Relaxed point defects in RbO (Immm)

Each is one defect in a periodic cell, named by the atoms that it adds and removes. Nearby atoms may have rearranged, and its site needn't be the most stable one. Unless it was free, the lattice is the bulk crystal's, which may come from another functional.

One Rb vacancy (O24Rb23, charge -1), relaxed in r2SCAN:
47
Lattice="8.3542 0 -5.9912 8.3542 0 5.9912 -2.0886 -10.5898 -2.9956" pbc="T T T"
Rb 4.266 -8.854 -6.147
Rb 8.271 -8.856 -6.145
Rb 8.379 -5.199 -6.024
Rb 8.345 -1.595 -5.994
O 2.109 -10.572 -5.235
O 10.443 -10.584 -5.234
O 6.265 -3.503 -5.24
O 4.24 -7.056 -3.761
O 8.295 -7.057 -3.77
O 12.32 -6.959 -3.758
O 8.353 -0.156 -3.676
Rb 2.17 -8.797 -2.993
Rb 6.263 -8.848 -2.996
Rb 10.366 -8.789 -3
Rb 2.217 -5.252 -2.993
Rb 6.266 -5.303 -3.009
Rb 10.315 -5.252 -3.014
Rb 6.236 -1.763 -2.972
Rb 10.477 -1.738 -2.977
O 4.243 -7.057 -2.241
O 8.295 -7.054 -2.249
O 0.208 -6.956 -2.234
O 12.319 -6.956 -2.245
O 8.351 -0.038 -2.17
O 2.115 -10.584 -0.755
O 10.435 -10.567 -0.757
O 6.248 -3.583 -0.751
O 10.462 -3.513 -0.761
O 14.619 -3.494 -0.762
O 2.099 -3.44 -0.76
Rb 4.122 -5.282 0.011
Rb 8.383 -5.303 0.015
Rb 12.539 -5.273 -0.028
Rb 4.206 -1.752 0.004
Rb 8.332 -1.828 0.002
Rb 12.548 -1.749 -0.004
Rb 4.269 -8.884 0.151
Rb 8.256 -8.873 0.159
O 10.474 -3.523 0.749
O 6.249 -3.592 0.763
O 2.086 -3.444 0.752
O 8.561 -6.956 2.244
O 8.347 -0.052 2.165
Rb 6.269 -5.635 2.99
Rb 6.239 -1.837 2.974
Rb 10.473 -1.748 2.969
O 8.343 -0.181 3.668

One interstitial Rb atom (O24Rb25, charge +1), relaxed in r2SCAN:
49
Lattice="8.3542 0 -5.9912 8.3542 0 5.9912 -2.0886 -10.5898 -2.9956" pbc="T T T"
O 6.376 -10.45 -6.681
Rb 8.368 -5.286 -5.976
Rb 8.369 -1.773 -5.976
Rb 4.132 -8.847 -5.927
Rb 8.442 -8.786 -5.946
O 6.375 -10.473 -5.169
O 6.269 -3.53 -5.127
O 8.502 -7.177 -3.682
O 12.503 -7.054 -3.677
O 4.156 -6.91 -3.743
Rb 2.118 -8.823 -2.964
Rb 1.789 -5.467 -3.022
Rb 6.563 -5.488 -2.999
Rb 10.465 -1.727 -2.961
Rb 6.605 -1.602 -2.984
Rb 10.518 -8.897 -2.924
Rb 6.237 -8.763 -2.941
Rb 10.463 -5.302 -2.949
Rb 4.168 -3.486 -2.888
O -0.093 -7.169 -2.238
O 8.49 -7.155 -2.17
O 12.512 -7.06 -2.168
O 4.152 -6.8 -2.238
O 4.191 -0.288 -2.189
O 12.552 -0.02 -2.218
O 2.12 -3.523 -0.815
O 6.216 -3.539 -0.817
O 2.103 -10.577 -0.73
O 6.111 -10.464 -0.749
O 10.426 -3.514 -0.656
O 14.644 -3.526 -0.652
Rb 8.395 -8.903 0.038
Rb 4.091 -8.752 0.03
Rb 8.343 -5.284 0.02
Rb 12.53 -5.272 -0.026
Rb 8.333 -1.779 0.022
Rb 12.535 -1.781 -0.035
Rb 4.169 -5.313 0.111
Rb 4.172 -1.764 0.125
O 2.077 -3.533 0.701
O 6.261 -3.541 0.698
O 6.109 -10.489 0.763
O 10.45 -3.513 0.86
O 8.255 -7.2 2.241
O 12.553 -0.254 2.295
Rb 6.183 -8.85 3.035
Rb 6.245 -5.337 3.023
Rb 6.237 -1.76 3.015
Rb 10.104 -1.589 2.991

One interstitial O atom (O25Rb24, charge -2), loosely relaxed in r2SCAN:
49
Lattice="8.3542 0 -5.9912 8.3542 0 5.9912 -2.0886 -10.5898 -2.9956" pbc="T T T"
Rb 4.196 -8.865 -6.013
Rb 8.326 -8.843 -6.01
Rb 8.306 -5.215 -5.995
Rb 8.337 -1.711 -6.015
O 6.265 -3.437 -5.27
O 4.077 -7.049 -3.892
O 8.451 -7.042 -3.897
O 8.356 -0.018 -3.786
O 12.402 -7.037 -3.64
Rb 2.062 -8.853 -3.037
Rb 10.465 -8.847 -3.03
Rb 10.435 -5.258 -2.996
Rb 2.096 -5.243 -3.003
Rb 6.288 -1.79 -3.038
Rb 10.422 -1.751 -3.014
Rb 6.266 -8.683 -2.836
Rb 6.267 -5.495 -2.684
O 4.014 -7.091 -2.384
O 8.512 -7.09 -2.387
O 4.218 -0.048 -2.273
O 8.357 -0.021 -2.269
O 12.48 -0.028 -2.268
O 0.079 -7.03 -2.135
O 12.458 -7.039 -2.132
O 2.043 -3.463 -0.765
O 10.492 -3.467 -0.775
O 14.617 -3.46 -0.794
O 6.265 -3.34 -0.765
O 6.263 -6.982 -0.082
Rb 4.246 -8.743 -0.026
Rb 8.298 -8.731 -0.03
Rb 4.204 -5.293 0.014
Rb 8.324 -5.284 0.007
Rb 12.58 -5.229 -0.006
Rb 4.128 -1.755 -0.024
Rb 8.408 -1.737 -0.026
Rb 12.544 -1.738 -0.032
O 10.5 -3.455 0.736
O 2.036 -3.447 0.747
O 6.263 -3.339 0.743
O 8.367 -0.107 2.218
O 4.124 -0.028 2.213
O 12.573 -0.043 2.208
O 8.489 -7.031 2.348
Rb 6.27 -8.643 2.761
Rb 6.268 -5.412 2.757
Rb 6.229 -1.726 2.985
Rb 10.482 -1.727 2.967
O 8.367 -0.1 3.725

One interstitial O atom (O25Rb24, charge -1, atomic moments summing to 0.8 μB), loosely relaxed in r2SCAN:
49
Lattice="8.3542 0 -5.9912 8.3542 0 5.9912 -2.0886 -10.5898 -2.9956" pbc="T T T"
O 6.265 -10.576 -6.779
Rb 4.187 -8.833 -5.983
Rb 8.341 -8.822 -5.986
Rb 8.346 -5.247 -5.979
Rb 8.341 -1.758 -6.001
O 6.266 -10.584 -5.264
O 6.258 -3.499 -5.244
O 4.099 -7.042 -3.806
O 8.442 -7.038 -3.824
O 12.515 -7.028 -3.699
Rb 2.031 -8.822 -3.022
Rb 10.502 -8.82 -3.02
Rb 2.039 -5.254 -3.014
Rb 10.497 -5.257 -3.009
Rb 6.274 -1.752 -3.02
Rb 10.426 -1.729 -3.007
Rb 6.27 -8.687 -2.882
Rb 6.271 -5.396 -2.879
O 3.991 -7.051 -2.325
O 8.545 -7.049 -2.339
O 4.194 -0.001 -2.264
O 12.505 -0.004 -2.25
O 0.001 -7.046 -2.2
O 12.538 -7.048 -2.189
O 2.063 -10.585 -0.766
O 2.076 -3.491 -0.762
O 10.458 -3.486 -0.773
O 14.611 -3.51 -0.769
O 6.266 -3.389 -0.763
O 6.262 -7.04 -0.55
Rb 4.205 -8.803 -0.011
Rb 8.329 -8.791 -0.023
Rb 4.211 -5.273 -0.007
Rb 8.319 -5.262 -0.016
Rb 12.532 -5.256 0.016
Rb 4.154 -1.751 -0.012
Rb 12.535 -1.761 -0.017
Rb 8.382 -1.724 -0.016
O 2.076 -3.483 0.748
O 10.458 -3.481 0.738
O 6.266 -3.423 0.747
O 8.36 -0.08 2.246
O 12.55 0 2.216
O 8.378 -7.027 2.281
Rb 6.269 -8.746 2.922
Rb 6.269 -5.317 2.934
Rb 6.241 -1.732 2.995
Rb 10.472 -1.73 2.984
O 8.362 -0.047 3.756

Rb in place of one O atom (O23Rb25, charge +1), loosely relaxed in r2SCAN:
48
Lattice="8.3542 0 -5.9912 8.3542 0 5.9912 -2.0886 -10.5898 -2.9956" pbc="T T T"
Rb 8.303 -8.841 -5.994
Rb 8.701 -1.95 -5.974
Rb 4.227 -8.797 -5.864
Rb 8.369 -5.227 -5.912
O 2.151 -10.586 -5.235
O 6.264 -3.276 -5.193
O 10.404 -10.571 -5.116
O 12.57 -7.226 -3.661
O 4.258 -7.074 -3.683
O 8.225 -6.952 -3.717
O 8.31 -0.007 -3.743
Rb 10.177 -8.639 -3.003
Rb 10.395 -1.737 -2.989
Rb 2.143 -8.776 -2.935
Rb 6.281 -8.792 -2.924
Rb 10.498 -5.351 -2.913
Rb 2.238 -5.262 -2.911
Rb 6.225 -5.214 -2.922
Rb 6.317 -1.79 -2.863
Rb 12.608 -10.578 -2.706
O 12.563 -7.292 -2.155
O 4.262 -7.093 -2.173
O 8.234 -6.985 -2.204
O 0.157 -6.932 -2.145
O 2.297 -3.662 -0.653
O 10.351 -3.64 -0.715
O 14.619 -3.395 -0.705
O 2.067 -10.576 -0.639
O 6.308 -3.493 -0.635
Rb 4.186 -8.849 0.037
Rb 12.261 -1.929 -0.014
Rb 8.424 -8.841 0.065
Rb 4.321 -5.366 0.108
Rb 8.312 -5.339 0.068
Rb 12.584 -5.271 0.072
Rb 4.235 -1.785 0.076
Rb 8.373 -1.834 0.101
O 10.374 -3.621 0.799
O 2.271 -3.646 0.858
O 6.312 -3.514 0.876
O 12.611 0.001 2.237
O 8.521 -6.903 2.335
O 8.405 -0.005 2.334
Rb 6.62 -8.643 3.016
Rb 6.267 -1.729 3.04
Rb 6.273 -5.309 3.104
Rb 10.519 -1.755 3.072
O 8.392 0 3.85

Rb in place of one O atom (O23Rb25, charge -1), loosely relaxed in r2SCAN:
48
Lattice="8.3542 0 -5.9912 8.3542 0 5.9912 -2.0886 -10.5898 -2.9956" pbc="T T T"
Rb 8.273 -8.903 -5.97
Rb 8.67 -1.976 -5.973
Rb 8.369 -5.225 -5.914
Rb 4.298 -8.855 -5.84
O 2.141 -10.571 -5.242
O 6.246 -3.311 -5.191
O 10.478 -10.56 -5.12
O 8.33 -0.003 -4.023
O 12.544 -7.313 -3.681
O 4.231 -7.021 -3.682
O 8.249 -6.879 -3.71
Rb 10.104 -8.658 -2.987
Rb 10.363 -1.681 -2.966
Rb 12.572 -10.537 -2.853
Rb 2.174 -8.787 -2.943
Rb 10.54 -5.337 -2.926
Rb 2.211 -5.234 -2.911
Rb 6.215 -5.168 -2.939
Rb 6.391 -1.714 -2.85
Rb 6.282 -8.698 -2.808
O 12.544 -7.297 -2.162
O 4.211 -7.004 -2.167
O 8.275 -6.875 -2.191
O 0.165 -6.918 -2.139
O 2.098 -10.586 -0.652
O 10.395 -3.694 -0.703
O 2.301 -3.648 -0.664
O 14.6 -3.376 -0.719
O 6.269 -3.566 -0.629
Rb 4.197 -8.849 -0.005
Rb 12.24 -1.908 0.01
Rb 8.417 -8.847 0.061
Rb 4.266 -5.395 0.115
Rb 8.324 -5.345 0.075
Rb 12.613 -5.311 0.06
Rb 4.26 -1.771 0.078
Rb 8.37 -1.921 0.238
O 10.433 -3.698 0.815
O 2.274 -3.637 0.858
O 6.25 -3.605 0.887
O 6.294 -10.575 0.951
O 12.608 -0.003 2.219
O 8.537 -6.909 2.328
O 8.403 -0.017 2.411
Rb 6.627 -8.63 3.021
Rb 6.271 -1.751 3.019
Rb 6.255 -5.335 3.092
Rb 10.519 -1.743 3.079

O in place of one Rb atom (O25Rb23, charge -1), loosely relaxed in r2SCAN:
48
Lattice="8.3542 0 -5.9912 8.3542 0 5.9912 -2.0886 -10.5898 -2.9956" pbc="T T T"
O 6.294 -10.396 -6.719
Rb 8.295 -5.103 -6.075
Rb 4.164 -8.682 -5.973
Rb 8.449 -8.727 -5.977
Rb 8.353 -1.627 -5.889
O 2.111 -10.464 -5.205
O 6.296 -10.403 -5.206
O 6.237 -3.39 -5.081
O 4.236 -6.967 -3.698
O 12.304 -6.96 -3.687
O 8.325 -6.932 -3.74
Rb 6.292 -8.673 -2.995
Rb 10.351 -8.73 -2.977
Rb 6.271 -5.193 -2.964
Rb 10.336 -5.155 -2.962
Rb 6.296 -1.57 -2.973
Rb 10.394 -1.637 -2.975
Rb 2.217 -8.745 -2.923
Rb 2.244 -5.155 -2.939
O 4.252 -6.97 -2.179
O 12.262 -6.957 -2.173
O 8.319 -6.948 -2.222
O 12.526 -0.017 -2.195
O 0.323 -6.941 -2.149
O 6.329 -10.494 -0.967
O 6.235 -3.433 -0.843
O 10.447 -10.462 -0.723
O 2.102 -3.387 -0.712
O 10.443 -3.426 -0.717
O 14.585 -3.275 -0.589
Rb 12.579 -5.148 -0.058
Rb 8.34 -1.712 -0.074
Rb 4.147 -1.651 -0.017
Rb 4.177 -8.835 0.114
Rb 8.477 -8.613 0.074
Rb 12.495 -1.646 0.088
Rb 4.219 -5.19 0.153
Rb 8.275 -5.141 0.196
O 6.23 -3.298 0.655
O 2.099 -3.394 0.8
O 10.44 -3.398 0.795
O 6.479 -10.062 1.373
O 8.634 -6.937 2.33
O 4.193 -0.008 2.285
Rb 5.922 -2.168 3.01
Rb 10.475 -1.621 3.048
Rb 6.29 -8.099 3.209
O 8.039 -0.378 3.363
